Relaxed structures: IrSc on amorphous ZrO2

The learned potential PET-MAD made the oxide and the electrode by melting and quenching. DFT then relaxed the atoms toward forces of 0.1 eV/Å.

A periodic stack of oxide and electrode (Ir31O84Sc31Zr42), relaxed in r2SCAN:
188
Lattice="10.5 0 0 0 10.5 0 0 0 25.8376" pbc="T T T"
Zr 6.257 8.142 0.16
Zr 7.507 1.581 0.434
O 0.047 5.156 0.399
Zr 3.702 10.211 0.361
Zr 3.378 3.078 0.517
O 6.651 10.186 0.87
O 6.927 3.509 1.078
O 1.466 2.376 1.189
O 5.598 6.325 1.184
Zr 9.525 6.616 1.153
O 4.484 8.584 1.303
O 1.907 9.954 1.297
O 9.376 2.581 1.452
O 4.248 1.276 1.662
O 2.027 7.214 1.681
O 7.76 7.961 1.663
O 3.692 4.503 1.892
O 9.987 10.405 1.896
Zr 3.864 6.777 2.319
O 8.592 5.28 2.463
Zr 8.077 9.713 2.502
O 7.409 1.325 2.574
Zr 0.454 1.732 2.809
Zr 1.289 8.643 2.857
Zr 7.76 3.424 2.999
O 10.034 7.493 3.016
Zr 5.401 0.925 3.453
O 5.595 2.972 3.539
O 3.187 8.341 3.732
O 6.334 9.607 3.718
Zr 3.669 3.93 3.892
O 2.346 5.557 3.925
O 0.989 0.061 3.964
O 2.139 2.594 3.965
O 4.87 5.903 4.017
O 9.684 2.781 4.108
Zr 8.685 6.24 4.274
O 8.861 9.718 4.429
O 7.479 4.657 4.639
O 3.985 0.319 4.948
O 6.666 1.145 5.236
O 1.026 8.145 5.231
O 7.406 7.425 5.293
O 10.13 5.464 5.416
Zr 1.618 6.127 5.587
Zr 3.362 8.939 5.67
Zr 7.152 9.69 5.677
Zr 0.047 9.979 5.663
O 4.181 3.094 5.76
Zr 5.602 6.451 5.753
Zr 10.3 3.384 5.995
Zr 2.783 1.603 6.158
O 3.443 6.843 6.247
O 0.564 1.497 6.385
Zr 6.394 2.857 6.384
O 1.772 4.225 6.428
O 5.353 8.574 6.426
O 1.997 10.038 6.656
O 8.503 3.346 6.814
O 5.625 4.827 6.812
O 8.862 9.952 6.918
Sc 3.653 4.288 7.653
Ir 5.974 1.557 8.427
Sc 1.116 0.452 8.577
Ir 3.449 1.62 8.72
Sc 5.24 8.302 8.667
Sc 8.174 0.005 8.76
Sc 8.49 3.744 8.809
Ir 4.791 5.771 9.661
Sc 9.565 7.277 9.731
Ir 3.335 9.628 9.668
Ir 0.255 4.927 9.941
Ir 2.49 3.631 9.981
Ir 0.039 2.319 10.076
Ir 7.29 5.907 10.14
Sc 5.568 3.339 10.356
Ir 7.315 8.575 10.385
Sc 2.467 6.632 10.534
Ir 7.791 1.893 10.591
Ir 0.901 8.918 10.659
Sc 5.394 0.02 10.937
Sc 1.893 0.736 11.558
Sc 9.233 10.104 11.57
Sc 8.695 4.392 11.757
Ir 3.9 4.756 12.065
Sc 5.406 7.087 12.074
Ir 4.044 2.019 12.15
Ir 0.173 6.296 12.226
Ir 3.318 8.699 12.212
Ir 9.711 1.952 12.574
Sc 1.434 3.73 12.552
Ir 7.015 9.458 12.98
Sc 6.851 1.675 13.218
Sc 8.519 7.276 13.267
Sc 1.09 8.577 13.602
Sc 2.885 6.046 13.931
Sc 3.954 0.001 14.111
Ir 1.243 1.424 14.17
Ir 5.678 5.695 14.282
Sc 4.167 3.25 14.457
Sc 9.49 3.467 14.693
Sc 9.293 0.134 14.84
Ir 0.145 5.9 14.799
Ir 6.789 3.395 15.204
Ir 3.661 7.996 15.261
Sc 6.362 8.187 15.264
Ir 1.657 3.766 15.382
Ir 8.011 5.902 15.635
Ir 5.9 0.989 15.849
Ir 9.642 8.147 15.795
Ir 1.61 9.856 15.906
Ir 3.146 1.506 16.224
Ir 0.261 1.713 16.735
Sc 5.611 5.073 16.824
Sc 1.564 7 16.773
Ir 7.693 9.982 16.862
Ir 10.211 4.417 17.124
Sc 8.153 2.38 17.248
Sc 3.867 9.515 17.325
Sc 8.216 7.329 17.836
Sc 10.373 9.867 17.777
Sc 4.994 1.975 18.089
Sc 2.065 3.01 18.067
O 5.952 3.774 18.587
O 1.407 7.001 18.854
O 7.963 1.953 19.346
O 3.295 9.178 19.327
Zr 7.462 10.274 19.31
Zr 0.227 5.224 19.398
O 5.508 0.451 19.506
O 9.164 6.529 19.482
O 7.203 8.273 19.523
O 3.513 2.181 19.679
O 9.817 10.359 19.763
Zr 9.992 2.13 19.918
O 1.158 3.265 19.962
Zr 2.766 7.362 20.248
Zr 6.905 3.527 20.354
Zr 3.776 0.263 20.591
Zr 3.235 4.087 20.654
O 4.21 5.983 20.657
O 9.13 3.895 20.756
Zr 8.002 7.153 20.982
O 7.007 5.359 21.117
O 1.698 5.517 21.221
O 5.127 3.677 21.573
O 1.625 8.384 21.611
Zr 0.143 9.847 21.576
O 1.958 0.507 21.685
O 9.38 8.303 21.832
O 9.913 1.367 21.894
O 4.062 8.978 21.935
O 7.442 10.362 21.984
O 6.287 7.694 22.095
O 7.356 2.524 22.219
O 4.645 0.947 22.387
O 2.694 3.322 22.549
Zr 5.443 5.958 22.58
Zr 8.625 4.188 22.838
O 8.743 6.18 22.84
Zr 5.87 9.548 22.956
O 3.467 6.364 23.229
Zr 8.523 0.931 23.374
Zr 2.271 1.557 23.417
Zr 5.486 2.6 23.381
Zr 1.693 5.201 23.376
Zr 2.716 8.268 23.403
O 0.003 4.157 23.529
O 6.656 4.521 23.608
O 10.074 9.807 23.588
O 1.016 7.073 23.811
Zr 9.227 7.81 23.944
O 7.446 8.8 24.284
O 6.567 1.166 24.359
O 5.653 6.676 24.515
O 0.683 1.535 24.574
O 8.627 2.873 24.582
O 4.691 9.19 24.624
O 2.154 9.831 24.584
O 3.674 1.487 24.881
O 2.11 3.931 25.031
O 4.895 3.72 25.081
O 8.925 0.491 25.417
O 8.121 6.366 25.481
Zr 0.023 3.301 25.631
Zr 6.422 5.089 25.657
Zr 0.292 10.193 25.695
O 10.109 8.275 25.805

A periodic stack of oxide and electrode (Ir31O84Sc31Zr42), relaxed in r2SCAN:
188
Lattice="10.5 0 0 0 10.5 0 0 0 24.7019" pbc="T T T"
O 4.071 3.224 0.128
Zr 6.216 6.407 0.107
O 4.549 10.165 0.109
O 0.386 1.414 0.392
O 4.297 7.036 0.48
O 8.366 0.666 0.813
O 6.054 1.702 0.799
Zr 2.137 2.528 0.761
O 6.624 4.438 0.943
O 2.068 7.739 0.999
O 7.987 6.759 1.186
O 6.504 8.978 1.261
O 0.109 6.083 1.471
Zr 5.195 3.34 1.842
Zr 8.922 4.981 1.813
O 9.223 9.107 1.786
O 2.266 4.473 1.861
Zr 5.494 0.104 2.02
O 8.705 2.857 1.957
Zr 9.944 0.726 2.11
O 3.749 1.577 2.159
Zr 0.376 7.939 2.36
Zr 3.75 7.463 2.544
O 1.057 9.945 2.526
O 5.76 6.761 2.567
O 1.187 2.063 2.688
O 3.857 9.411 2.669
Zr 7.519 8.009 2.859
O 6.198 2.202 3.442
O 6.663 9.786 3.54
Zr 2.491 0.583 3.558
O 10.076 4.164 3.567
O 4.559 4.251 3.581
O 7.537 4.812 3.559
O 1.918 7.433 3.615
Zr 1.555 3.97 3.731
O 9.393 7.425 3.718
O 9.11 1.018 3.942
Zr 8.297 2.909 4.08
Zr 5.889 5.719 4.464
O 4.216 6.947 4.583
O 2.721 2.499 4.691
O 4.301 0.467 4.893
O 7.066 7.366 4.853
Zr 4.771 2.657 5.093
O 1.182 0.325 5.176
O 1.746 5.197 5.387
Zr 6.353 10.254 5.472
Zr 2.477 7.149 5.618
O 9.184 2.695 5.904
Zr 8.959 7.423 5.855
O 6.466 1.607 6.019
O 5.667 4.368 5.968
Zr 9.791 0.723 6.128
O 8.368 9.556 6.078
O 0.477 7.616 6.21
O 2.827 8.963 6.538
Zr 2.648 0.628 6.694
O 9.041 5.617 6.776
O 4.022 2.269 7.105
Sc 0.667 5.509 7.218
O 5.771 9.669 7.291
Sc 9.092 3.246 7.916
Sc 5.402 4.713 8.027
Sc 1.023 8.673 8.009
Sc 5.72 1.262 8.128
Sc 4.13 8.566 8.12
Sc 7.651 9.185 8.28
Ir 0.697 0.929 8.39
Sc 8.361 6.162 8.681
Ir 8.65 0.995 8.858
Sc 2.774 2.854 8.881
Ir 2.659 6.304 9
Ir 0.701 4.201 9.371
Ir 3.002 0.154 9.537
Ir 5.609 6.862 9.464
Ir 6.893 2.972 9.636
Ir 0.025 7.007 9.701
Ir 9.916 9.613 10.339
Ir 4.406 4.445 10.399
Ir 7.714 8.087 10.777
Sc 5.17 9.205 10.833
Ir 7.172 0.36 10.859
Sc 4.751 1.835 11.034
Sc 1.86 8.538 11.048
Sc 0.365 1.659 11.126
Ir 9.362 4.154 11.12
Sc 6.987 5.269 11.056
Ir 1.424 5.632 11.533
Ir 2.428 3.166 11.946
Sc 3.799 6.468 11.852
Ir 2.839 0.356 12.194
Sc 9.635 6.983 12.266
Sc 7.914 2.418 12.369
Ir 8.35 9.724 12.91
Sc 5.294 4.128 13.082
Ir 3.983 8.62 13.158
Sc 6.735 7.651 13.308
Sc 5.874 0.125 13.368
Sc 10.327 4.178 13.537
Ir 7.794 5.05 13.619
Sc 0.371 9.691 13.556
Ir 1.487 7.264 13.786
Ir 3.941 2.098 13.936
Ir 1.385 1.727 13.953
Sc 2.64 4.656 14.346
Ir 9.327 1.403 14.418
Ir 4.623 6.425 14.545
Ir 9.295 7.318 14.926
Sc 3.018 10.012 15.132
Ir 5.253 3.966 15.637
Ir 5.556 1.036 15.681
Sc 7.798 3.137 15.679
Ir 5.376 8.822 15.719
Sc 7.983 9.67 15.689
Ir 0.693 5.679 15.863
Ir 0.712 3.151 16.02
Sc 6.803 6.433 16.031
Ir 0.945 8.596 16.194
Sc 0.097 0.572 16.643
Sc 3.402 2.428 16.662
Sc 2.98 6.835 16.837
O 8.313 0.227 17.614
Sc 9.879 7.062 17.736
Zr 6.428 1.26 17.918
O 7.455 3.119 17.857
O 6.169 6.441 18.043
Zr 5.331 4.495 18.087
O 3.394 5.049 18.076
Zr 5.51 8.51 18.266
Zr 1.433 4.636 18.442
O 4.627 2.432 18.456
O 0.344 0.174 18.639
O 1.277 6.625 18.592
O 7.77 8.293 18.691
O 8.967 5.568 18.921
O 3.625 7.908 18.908
Zr 1.628 8.873 18.943
O 10.489 3.242 19.059
O 5.437 10.407 19.154
Zr 8.989 9.949 19.378
Zr 8.535 3.59 19.489
O 10.161 8.293 19.716
O 2.593 0.273 19.781
O 2.444 2.991 19.938
O 6.615 4.839 19.92
Zr 7.583 6.684 19.925
O 8.997 1.54 20.118
Zr 0.859 1.603 20.057
Zr 4.173 1.419 20.231
O 6.362 2.25 20.476
O 5.777 7.642 20.604
O 4.066 5.046 20.91
Zr 3.697 7.01 21.03
O 1.893 7.872 20.959
O 7.645 9.889 20.971
O 0.619 4.763 21.339
O 0.112 10.303 21.265
O 8.273 3.868 21.547
O 8.876 6.79 21.592
Zr 5.858 4.057 21.692
Zr 7.724 1.345 21.764
O 4.821 0.289 21.936
Zr 0.118 8.226 21.915
O 1.207 2.114 21.991
O 4.146 2.742 22.029
Zr 2.37 3.99 21.959
Zr 6.049 9.127 22.102
Zr 9.595 5.109 22.557
O 4.237 8.199 22.601
O 2.77 5.904 22.923
O 6.539 2.611 23.128
O 6.128 5.436 23.069
Zr 0.628 0.613 23.205
O 9.142 1.743 23.153
O 1.643 9.258 23.243
O 6.95 0.067 23.362
O 0.258 6.619 23.443
O 9.677 9.34 23.446
O 6.915 7.952 23.55
Zr 4.75 1.476 23.716
O 2.652 1.177 23.992
O 1.464 3.902 23.996
Zr 3.252 8.778 24.247
O 9.031 4.359 24.472
Zr 8.098 9.332 24.616
Zr 7.977 2.513 24.688
Zr 1.702 5.805 24.657

A periodic stack of oxide and electrode (Ir31O84Sc31Zr42), relaxed in r2SCAN:
188
Lattice="10.5 0 0 0 10.5 0 0 0 24.7841" pbc="T T T"
O 4.595 2.513 0.11
O 5.17 8.966 0.157
O 2.774 0.407 0.268
Zr 9.12 9.032 0.254
Zr 7.063 5.692 0.417
Zr 3.717 7.475 0.357
O 8.592 2.304 0.665
Zr 10.043 3.965 0.687
O 1.371 2.771 0.899
O 0.199 0.028 1.028
Zr 6.518 2.38 1.036
O 0.895 5.359 0.989
O 2.038 8.336 1.044
O 7.578 7.747 1.149
O 5.305 6.443 1.249
O 5.591 0.619 1.523
O 10.003 7.864 1.698
O 8.103 10.148 1.71
O 6.382 4.254 1.951
O 8.581 5.35 2.031
Zr 6.213 9.193 2.038
O 3.511 4.029 2.079
Zr 2.134 10.222 2.087
Zr 9.467 1.17 2.338
Zr 1.155 6.751 2.309
O 3.234 6.82 2.596
O 9.943 3.213 2.701
O 4.032 9.34 2.876
O 3.306 1.352 2.951
O 7.48 2.037 3.017
Zr 4.756 5.343 2.95
Zr 1.932 3.083 3.078
Zr 8.586 7.192 3.104
O 0.916 1.126 3.231
O 6.388 7.526 3.524
Zr 7.927 4.043 3.587
O 1.541 4.921 3.733
O 1.59 9.055 3.799
O 6.333 10.162 3.926
O 10.486 6.91 3.955
O 9.271 0.387 4.24
Zr 4.337 0.41 4.35
O 5.987 4.368 4.438
Zr 3.273 7.922 4.442
O 8.393 5.648 4.741
O 3.965 5.992 4.847
O 8.522 8.242 4.837
Zr 7.508 1.037 4.912
Zr 0.684 0.082 5.114
O 2.901 3.17 5.106
O 8.268 3.006 5.408
O 4.601 8.969 5.448
Zr 6.576 8.277 5.508
O 2.692 0.396 5.589
O 5.521 1.631 5.562
Zr 2.241 5.166 5.775
Zr 10.24 7.373 5.927
O 2.001 7.418 6.042
Zr 5.038 3.655 6.181
O 0.469 1.713 6.318
O 10.402 9.334 6.443
O 7.263 10.027 6.365
O 0.348 5.446 6.569
Zr 7.848 5.347 6.766
O 6.263 6.698 6.774
Sc 2.387 2.005 6.88
Sc 9.277 2.483 7.105
O 8.743 7.215 7.374
Sc 6.031 0.778 7.618
Sc 8.736 9.61 7.981
Ir 3.376 4.532 8.127
Sc 2.5 7.962 8.171
Ir 6.343 3.604 8.337
Sc 0.84 4.96 8.573
Ir 4.019 2.082 8.85
Sc 5.579 6.649 8.842
Ir 4.277 9.885 8.836
Ir 8.852 4.128 8.932
Ir 8.038 1.449 9.218
Sc 8.923 6.896 9.479
Ir 0.479 9.172 9.496
Ir 6.659 9.329 9.704
Ir 2.272 0.579 9.967
Sc 10.47 1.765 10.106
Ir 3.293 6.304 10.129
Ir 4.918 4.114 10.431
Sc 5.779 1.435 10.833
Sc 1.013 7.116 10.967
Sc 2.559 3.151 11.092
Ir 10.476 4.346 11.094
Sc 4.234 8.788 11.122
Ir 6.947 7.211 11.181
Sc 8.926 9.645 11.241
Sc 7.426 4.272 11.355
Ir 1.604 9.657 11.913
Ir 8.609 1.698 11.974
Ir 9.132 6.224 12.431
Sc 4.94 5.926 12.505
Ir 6.394 10.051 12.523
Ir 4.894 3.29 12.995
Ir 2.743 7.485 12.983
Sc 1.467 5.313 13.314
Sc 0.702 1.119 13.42
Sc 4.042 0.641 13.555
Sc 9.461 3.641 13.692
Sc 7.29 7.825 13.705
Sc 10.453 8.274 13.657
Sc 6.891 1.856 13.948
Ir 2.588 3.074 13.98
Ir 7.135 4.894 14.075
Ir 8.815 10.441 14.083
Ir 2.267 9.471 14.599
Ir 4.568 7.435 14.858
Ir 9.611 6.155 15.066
Ir 6.413 9.682 15.376
Sc 4.158 4.869 15.696
Ir 1.078 4.481 15.834
Ir 10.243 1.942 15.998
Sc 1.865 7.049 15.955
Ir 8.776 8.424 16
Ir 6.38 3.53 16.201
Sc 0.342 9.872 16.216
Ir 4.996 1.45 16.253
Sc 2.353 2.002 16.361
Sc 6.851 6.826 16.55
Sc 4.09 9.489 16.531
Sc 8.027 0.751 16.782
Sc 8.84 4.122 16.934
O 3.99 5.162 18.038
O 7.951 5.679 17.983
O 2.168 7.008 18.033
O 0.972 9.547 18.124
Zr 1.91 4.655 18.264
O 2.525 2.614 18.357
O 4.308 8.987 18.422
O 5.899 6.982 18.452
Zr 6.045 4.724 18.58
O 8.647 0.697 18.768
Zr 4.281 1.612 18.875
O 0.176 5.791 18.93
Zr 0.129 0.746 19.04
O 8.428 3.48 19.088
Zr 3.937 7.083 19.142
Zr 6.263 9.017 19.188
Zr 0.629 7.86 19.299
O 6.031 0.487 19.471
O 5.53 3.043 19.702
Zr 8.878 5.421 19.826
Zr 7.435 1.939 19.99
O 3.106 0.444 20.072
O 10.465 9.616 20.369
O 0.371 2.084 20.461
O 6.998 5.388 20.545
O 2.11 4.644 20.555
O 2.271 7.723 20.585
O 4.905 8.418 20.672
O 4.533 5.844 20.754
O 9.618 7.209 20.917
O 7.342 8.689 20.919
Zr 3.104 9.562 21.438
O 8.318 0.748 21.461
O 9.69 4.573 21.51
Zr 0.955 3.481 21.692
O 7.248 2.973 21.778
Zr 9.08 9.327 21.852
Zr 6.053 4.603 22.166
Zr 3.122 5.909 22.156
Zr 5.942 8.353 22.537
O 4.777 10.176 22.547
O 4.159 4.23 22.737
O 1.716 10.265 22.651
Zr 10.036 6.222 22.765
O 1.258 5.335 22.928
O 3.749 7.755 22.983
O 2.178 2.545 23.136
Zr 8.295 1.911 23.19
O 6.326 6.405 23.258
O 10.097 8.142 23.386
O 10.185 2.827 23.548
O 7.632 8.96 23.464
O 9.572 0.205 23.559
Zr 1.012 1.011 23.998
O 6.654 1.202 24.048
O 6.806 3.953 24.152
O 9.008 5.45 24.276
Zr 4.711 0.479 24.398
O 3.231 5.707 24.445
Zr 3.062 3.707 24.652
